Relaxed point defects in Pb2La2O7 (Fd-3m)

Each is one defect in a periodic cell, named by the atoms that it adds and removes. Nearby atoms may have rearranged, and its site needn't be the most stable one. Unless it was free, the lattice is the bulk crystal's, which may come from another functional.

Pb in place of one O atom (La16O55Pb17, charge +4), loosely relaxed in r2SCAN:
88
Lattice="0 11.0111 0 -11.0111 0 0 0 0 11.0111" pbc="T T T"
La -2.753 2.813 0.006
Pb -5.47 5.503 0.012
La -0.088 5.52 0.011
Pb -2.718 8.17 0.013
Pb -7.936 0.322 0.321
O -1.404 9.597 1.023
O -6.837 4.049 1.05
O -4.153 1.375 1.374
O -1.009 1.366 1.37
O -9.628 3.762 1.357
O -4.116 4.541 1.392
O -1.757 6.848 1.394
O -9.656 6.869 1.379
O -6.495 6.885 1.363
O -4.117 9.179 1.355
O -9.557 10.15 1.359
O -1.388 4.12 1.769
O -6.9 9.717 1.944
Pb -0.014 2.734 2.734
La -2.752 0.006 2.814
La -5.38 2.838 2.839
La -8.276 5.506 2.807
Pb -2.747 5.507 2.776
Pb -5.5 8.239 2.782
La -0.061 8.201 2.779
Pb -8.307 10.825 3.168
O -9.627 1.357 3.761
O -4.135 6.869 3.754
O -6.836 1.046 4.048
O -1.389 1.77 4.12
O -10.059 4.101 4.1
O -6.866 4.143 4.145
O -3.736 4.131 4.132
O -1.381 6.501 4.13
O -6.914 7.278 4.129
O -4.515 9.644 4.128
O -1.405 9.622 4.131
O -9.426 9.507 4.251
O -4.117 1.392 4.542
O -9.623 6.817 4.536
Pb -5.47 0.011 5.504
La -0.089 0.012 5.518
La -8.276 2.805 5.507
Pb -2.747 2.776 5.508
La -5.503 5.513 5.514
Pb -0.03 5.497 5.498
Pb -8.28 8.166 5.55
La -2.759 8.249 5.509
O -6.928 9.665 6.399
O -1.381 4.13 6.503
O -1.757 1.395 6.848
O -9.625 4.534 6.817
O -9.656 1.379 6.868
O -6.495 1.362 6.884
O -4.134 3.754 6.871
O -7.196 6.92 6.92
O -4.165 6.919 6.918
O -0.991 6.882 6.884
O -9.599 9.205 6.932
O -4.166 10.011 6.914
O -1.356 9.645 7.233
O -6.913 4.13 7.276
La -8.28 10.96 8.038
Pb -2.718 0.012 8.168
Pb -5.501 2.784 8.238
La -0.059 2.779 8.2
Pb -8.281 5.549 8.164
La -2.762 5.512 8.248
La -5.476 8.233 8.236
Pb -0.025 8.264 8.261
O -4.118 1.355 9.173
O -9.599 6.932 9.2
O -9.427 4.251 9.506
O -1.404 1.022 9.597
O -4.514 4.129 9.643
O -1.406 4.131 9.621
O -1.357 7.238 9.643
O -3.569 9.56 9.559
O -6.904 1.95 9.714
O -6.927 6.397 9.664
O -10.067 9.673 9.67
O -6.982 9.832 9.831
O -4.166 6.914 10.013
O -9.559 1.36 10.155
Pb -8.308 3.171 10.826
La -4.972 10.874 10.872
La -8.281 8.038 10.958
Pb -0.167 10.979 10.98

Pb in place of one O atom (La16O55Pb17, charge +6), relaxed in r2SCAN:
88
Lattice="0 11.0111 0 -11.0111 0 0 0 0 11.0111" pbc="T T T"
Pb -0.311 0.009 0.01
La -2.762 2.827 0.025
Pb -5.442 5.491 0.014
La -0.099 5.509 0.026
O -1.438 9.587 1.043
O -6.84 4.116 1.084
O -6.465 6.96 1.328
O -4.13 1.4 1.4
O -1.091 1.405 1.408
O -9.637 3.789 1.43
O -4.114 4.558 1.397
O -9.643 6.873 1.364
O -1.774 6.863 1.381
O -4.16 9.172 1.357
O -9.663 10.334 1.451
O -6.944 10.347 1.558
O -1.381 4.141 1.764
La -2.763 0.024 2.829
La -5.374 2.845 2.847
Pb -0.04 2.761 2.76
La -8.292 5.505 2.832
Pb -2.724 5.511 2.779
Pb -5.424 8.193 2.772
La -0.05 8.212 2.78
Pb -8.31 10.973 3.116
O -9.639 1.43 3.79
O -4.105 6.854 3.786
O -6.903 7.322 4.043
O -6.841 1.081 4.12
O -1.382 1.766 4.14
O -10.063 4.127 4.125
O -3.708 4.118 4.118
O -1.353 6.511 4.116
O -1.392 9.624 4.139
O -4.562 9.659 4.068
O -6.861 4.161 4.164
O -9.323 9.55 4.194
O -9.627 6.837 4.523
O -4.114 1.396 4.56
Pb -5.442 0.013 5.492
La -0.1 0.026 5.51
La -8.293 2.832 5.507
Pb -2.724 2.78 5.512
La -5.461 5.505 5.508
Pb -0.029 5.503 5.503
Pb -8.263 8.149 5.498
La -2.725 8.235 5.507
O -6.884 9.623 6.329
O -1.353 4.116 6.514
O -9.628 4.524 6.837
O -9.643 1.365 6.871
O -1.773 1.381 6.864
O -4.105 3.783 6.856
O -7.201 6.877 6.877
O -4.133 6.908 6.906
O -0.999 6.877 6.878
O -9.609 9.167 6.892
O -4.139 9.99 6.875
O -6.464 1.328 6.961
O -6.902 4.045 7.322
O -1.315 9.656 7.29
La -8.226 10.876 7.833
Pb -8.263 5.498 8.148
Pb -5.427 2.772 8.194
La -0.048 2.778 8.209
La -2.728 5.509 8.234
La -5.438 8.222 8.224
Pb -0.007 8.246 8.244
Pb -2.742 11.008 8.175
O -4.156 1.36 9.169
O -9.61 6.892 9.164
O -9.322 4.192 9.547
O -1.436 1.039 9.586
O -1.392 4.138 9.622
O -6.883 6.328 9.622
O -3.612 9.581 9.58
O -4.562 4.07 9.658
O -1.316 7.291 9.655
O -6.986 9.691 9.691
O -9.92 9.78 9.774
O -4.139 6.875 9.99
O -9.666 1.453 10.344
O -6.948 1.563 10.321
La -8.228 7.832 10.873
Pb -8.284 10.948 10.944
La -5.078 10.935 10.93
Pb -8.308 3.117 10.971
Pb -2.743 8.176 11.008

Pb in place of one O atom (La16O55Pb17, charge +3, atomic moments summing to 0.8 μB), loosely relaxed in r2SCAN:
88
Lattice="0 11.0111 0 -11.0111 0 0 0 0 11.0111" pbc="T T T"
La -2.769 2.81 0.012
Pb -5.45 5.49 0.021
La -0.055 5.518 0.037
Pb -2.753 8.18 0.008
Pb -8.255 0.121 0.094
O -1.455 9.607 1.026
O -6.795 4.137 1.12
O -4.206 1.377 1.35
O -6.469 6.911 1.345
O -4.164 9.204 1.325
O -1.094 1.403 1.397
O -9.681 3.854 1.45
O -4.08 4.553 1.394
O -9.624 6.908 1.373
O -1.75 6.882 1.392
O -9.765 10.231 1.543
O -1.4 4.147 1.79
O -6.938 9.741 1.888
La -2.772 0.031 2.79
Pb -0.029 2.766 2.755
La -5.37 2.867 2.829
La -8.279 5.519 2.812
Pb -2.732 5.536 2.784
Pb -5.519 8.269 2.763
La -0.02 8.261 2.761
Pb -8.321 10.888 3.113
O -4.133 6.897 3.732
O -9.632 1.404 3.795
O -6.821 1.067 3.998
O -1.379 1.785 4.143
O -3.722 4.148 4.148
O -1.365 6.517 4.139
O -6.896 7.28 4.117
O -4.502 9.655 4.097
O -1.398 9.651 4.13
O -10.063 4.123 4.156
O -6.864 4.153 4.152
O -9.363 9.556 4.28
O -4.098 1.404 4.525
O -9.632 6.843 4.535
Pb -5.45 0.016 5.456
La -0.071 0.03 5.531
La -8.28 2.819 5.501
Pb -2.733 2.782 5.529
La -5.484 5.508 5.509
Pb -0.024 5.504 5.524
Pb -8.272 8.156 5.54
La -2.727 8.236 5.493
O -6.889 9.644 6.335
O -1.371 4.129 6.528
O -6.473 1.354 6.81
O -9.618 1.368 6.878
O -1.748 1.387 6.865
O -4.135 3.728 6.89
O -9.629 4.517 6.864
O -7.214 6.887 6.911
O -4.101 6.871 6.875
O -0.963 6.89 6.9
O -4.136 9.995 6.862
O -9.581 9.201 6.95
O -6.894 4.111 7.258
O -1.325 9.649 7.283
La -8.164 10.931 7.964
Pb -2.75 0.002 8.164
Pb -5.523 2.754 8.249
Pb -8.264 5.497 8.198
La -2.73 5.484 8.246
La -5.453 8.214 8.22
La 0 2.748 8.274
Pb -10.997 8.275 8.29
O -4.146 1.332 9.161
O -9.59 6.917 9.206
O -1.481 1.011 9.602
O -6.902 1.787 9.631
O -1.381 4.13 9.648
O -9.318 4.229 9.605
O -6.882 6.366 9.641
O -6.834 9.591 9.582
O -3.617 9.584 9.58
O -4.518 4.104 9.65
O -1.334 7.284 9.658
O -9.964 9.709 9.774
O -4.131 6.875 9.994
O -9.814 1.453 10.162
La -5.145 10.891 10.844
La -8.187 7.981 10.911
Pb -8.286 3.046 10.989
Pb -0.267 11.007 10.999

Pb in place of one O atom (La16O55Pb17, charge +1, atomic moments summing to 0.9 μB), loosely relaxed in r2SCAN:
88
Lattice="0 11.0111 0 -11.0111 0 0 0 0 11.0111" pbc="T T T"
La -2.766 2.8 0.012
Pb -5.469 5.493 0.034
La -0.037 5.532 0.043
Pb -8.226 0.17 0.094
Pb -8.329 3.004 0.216
O -1.493 9.616 1.013
O -6.778 4.213 1.196
O -4.209 1.382 1.35
O -6.48 6.923 1.343
O -4.129 9.199 1.319
O -1.027 1.426 1.365
O -4.068 4.571 1.388
O -1.734 6.882 1.397
O -9.619 6.959 1.377
O -9.768 4.06 1.531
O -9.841 10.188 1.463
O -1.458 4.116 1.816
O -6.858 9.694 1.783
Pb -5.519 8.288 2.742
La -2.77 0.029 2.772
Pb -0.042 2.803 2.787
La -5.369 2.889 2.846
Pb -2.739 5.549 2.791
La -8.273 5.578 2.819
La -0.014 8.289 2.751
Pb -8.304 10.97 3.033
O -4.14 6.91 3.727
O -9.687 1.469 3.832
O -6.777 1.153 4.053
O -1.413 1.796 4.133
O -6.881 7.299 4.142
O -4.493 9.67 4.088
O -1.396 9.664 4.12
O -10.067 4.144 4.213
O -6.872 4.183 4.164
O -3.74 4.171 4.168
O -1.375 6.525 4.152
O -9.337 9.596 4.25
O -4.069 1.407 4.529
O -9.647 6.876 4.55
Pb -5.463 0.036 5.443
La -0.048 0.041 5.512
La -8.283 2.815 5.497
Pb -2.739 2.783 5.544
La -5.5 5.513 5.528
Pb -0.015 5.517 5.544
Pb -8.271 8.197 5.543
La -2.732 8.26 5.482
O -6.864 9.638 6.357
O -1.394 4.152 6.53
O -9.607 1.371 6.84
O -6.488 1.374 6.798
O -4.132 10.017 6.842
O -1.713 1.394 6.871
O -4.146 3.712 6.908
O -9.648 4.507 6.915
O -7.249 6.868 6.91
O -4.075 6.857 6.853
O -0.97 6.893 6.903
O -9.589 9.214 6.95
O -6.889 4.108 7.281
O -1.332 9.641 7.257
La -8.157 10.978 7.998
La -5.459 8.197 8.192
Pb -2.734 11.007 8.15
La -10.968 2.722 8.299
Pb -5.537 2.72 8.276
Pb -8.263 5.455 8.251
La -2.738 5.473 8.257
Pb -10.997 8.254 8.286
O -4.078 1.356 9.146
O -9.616 6.843 9.223
O -6.802 9.527 9.528
O -3.626 9.562 9.542
O -1.521 0.996 9.637
O -6.784 1.568 9.588
O -6.868 6.382 9.632
O -1.375 7.252 9.632
O -4.539 4.095 9.667
O -1.366 4.122 9.654
O -9.272 4.151 9.683
O -9.817 1.22 9.847
O -10.045 9.52 9.788
O -4.137 6.859 10.002
La -5.15 10.886 10.797
La -8.191 8.015 10.897
Pb -2.756 8.176 11.009
Pb -0.26 10.962 10.957

Pb in place of one O atom (La16O55Pb17, charge +5, atomic moments summing to 0.8 μB), loosely relaxed in r2SCAN:
88
Lattice="0 11.0111 0 -11.0111 0 0 0 0 11.0111" pbc="T T T"
Pb -0.287 0.009 0.01
La -2.764 2.816 0.023
Pb -5.444 5.477 0.016
La -0.09 5.516 0.031
Pb -2.743 8.181 0.005
O -1.433 9.593 1.042
O -6.828 4.053 1.073
O -6.473 6.893 1.348
O -4.15 9.184 1.346
O -4.165 1.383 1.383
O -1.089 1.404 1.407
O -9.624 3.775 1.41
O -4.105 4.545 1.4
O -9.638 6.873 1.372
O -1.763 6.867 1.388
O -9.693 10.278 1.488
O -6.912 9.943 1.734
O -1.382 4.146 1.779
La -2.764 0.023 2.819
Pb -0.031 2.759 2.759
La -8.289 5.5 2.823
Pb -2.739 5.529 2.783
La -0.046 8.218 2.783
Pb -5.492 8.255 2.753
La -5.36 2.853 2.853
Pb -8.303 10.914 3.109
O -4.135 6.882 3.75
O -9.623 1.411 3.775
O -6.826 1.07 4.05
O -1.382 1.779 4.147
O -10.064 4.127 4.126
O -3.715 4.142 4.142
O -1.369 6.52 4.132
O -6.914 7.316 4.063
O -1.395 9.633 4.139
O -4.534 9.657 4.087
O -6.859 4.161 4.163
O -9.353 9.553 4.234
O -4.105 1.401 4.548
O -9.627 6.832 4.525
Pb -5.444 0.016 5.477
La -0.09 0.031 5.516
La -8.289 2.823 5.5
Pb -2.739 2.784 5.53
La -5.467 5.512 5.513
Pb -0.032 5.509 5.51
Pb -8.271 8.156 5.513
La -2.736 8.239 5.503
O -6.888 9.637 6.328
O -1.369 4.132 6.524
O -9.627 4.525 6.832
O -6.472 1.348 6.892
O -9.638 1.373 6.872
O -1.763 1.388 6.868
O -4.134 3.75 6.883
O -7.2 6.888 6.887
O -4.126 6.901 6.9
O -0.978 6.89 6.892
O -9.592 9.188 6.921
O -4.144 10 6.883
O -6.913 4.065 7.317
O -1.322 9.659 7.291
La -8.199 10.91 7.87
Pb -2.743 0.005 8.179
La -0.044 2.781 8.218
Pb -8.271 5.514 8.155
La -2.74 5.504 8.24
La -5.444 8.221 8.222
Pb -5.493 2.755 8.254
Pb -11.007 8.27 8.268
O -4.151 1.346 9.18
O -9.593 6.923 9.184
O -1.433 1.038 9.592
O -1.396 4.137 9.634
O -9.353 4.234 9.551
O -6.887 6.33 9.635
O -3.613 9.594 9.594
O -4.533 4.088 9.656
O -1.323 7.29 9.658
O -6.927 9.656 9.656
O -9.923 9.785 9.781
O -6.914 1.739 9.94
O -4.144 6.884 10
O -9.695 1.489 10.279
Pb -8.303 3.111 10.914
La -8.2 7.87 10.908
La -5.096 10.911 10.91
Pb -8.241 11.003 11

Pb in place of one La atom (La15O56Pb17, charge +1), loosely relaxed in r2SCAN:
88
Lattice="0 11.0111 0 -11.0111 0 0 0 0 11.0111" pbc="T T T"
Pb -8.251 2.758 0.006
O -6.874 4.133 1.026
O -1.379 9.63 0.975
O -7.26 1.387 1.384
O -4.134 1.388 1.387
O -0.981 1.377 1.376
O -9.619 3.749 1.388
O -4.125 4.519 1.371
O -9.624 6.875 1.387
O -6.493 6.883 1.38
O -1.784 6.88 1.373
O -4.13 9.225 1.373
O -9.633 10.031 1.377
O -1.372 4.13 1.774
O -6.88 9.634 1.783
La -8.259 5.536 2.75
La -0.001 8.263 2.748
La -2.746 11.008 2.747
Pb -8.252 0.009 2.755
Pb -11.001 2.757 2.754
La -5.469 2.754 2.752
Pb -2.757 5.502 2.755
Pb -5.505 8.249 2.758
O -9.622 1.387 3.747
O -4.169 6.836 3.768
O -6.874 1.028 4.131
O -1.374 1.78 4.126
O -9.985 4.135 4.131
O -1.377 6.492 4.122
O -9.226 9.633 4.127
O -4.518 9.63 4.122
O -1.389 9.62 4.136
O -3.761 4.16 4.153
O -6.838 7.238 4.172
O -6.705 4.304 4.304
O -4.125 1.375 4.513
O -9.632 6.884 4.514
Pb -5.505 -0.001 5.503
La -0.001 -0.001 5.502
La -8.256 2.754 5.535
Pb -2.761 2.761 5.499
Pb -5.514 5.523 5.496
Pb 0 5.504 5.503
Pb -8.253 8.249 5.504
La -2.753 8.258 5.471
O -1.381 4.125 6.491
O -6.886 9.631 6.489
O -4.304 6.713 6.702
O -4.175 3.774 6.829
O -7.246 6.844 6.844
O -9.622 1.388 6.867
O -6.493 1.377 6.882
O -1.786 1.377 6.875
O -9.636 4.518 6.884
O -1.027 6.875 6.874
O -9.636 9.228 6.878
O -4.137 9.982 6.874
O -6.849 4.168 7.241
O -1.389 9.623 7.258
Pb -5.508 2.763 8.241
Pb -8.252 5.504 8.25
Pb -2.76 11.002 8.248
La -8.265 0.004 8.259
La 0.001 2.742 8.259
La -2.757 5.473 8.251
La -5.538 8.257 8.256
Pb -0.009 8.253 8.25
O -4.132 1.378 9.219
O -9.636 6.88 9.224
O -1.381 0.979 9.627
O -6.88 1.784 9.63
O -9.232 4.129 9.634
O -4.519 4.127 9.623
O -1.39 4.135 9.615
O -6.887 6.493 9.633
O -1.39 7.26 9.618
O -10.031 9.632 9.627
O -6.876 9.625 9.619
O -3.751 9.624 9.621
O -9.631 1.379 10.03
O -4.136 6.877 9.979
La -5.505 0.003 11.009
Pb -0.001 -0.001 11.007
La -2.75 2.748 11.006
Pb -5.506 5.505 11.007
La -0.001 5.505 11.008
La -8.263 8.263 11.01
Pb -2.759 8.252 10.998
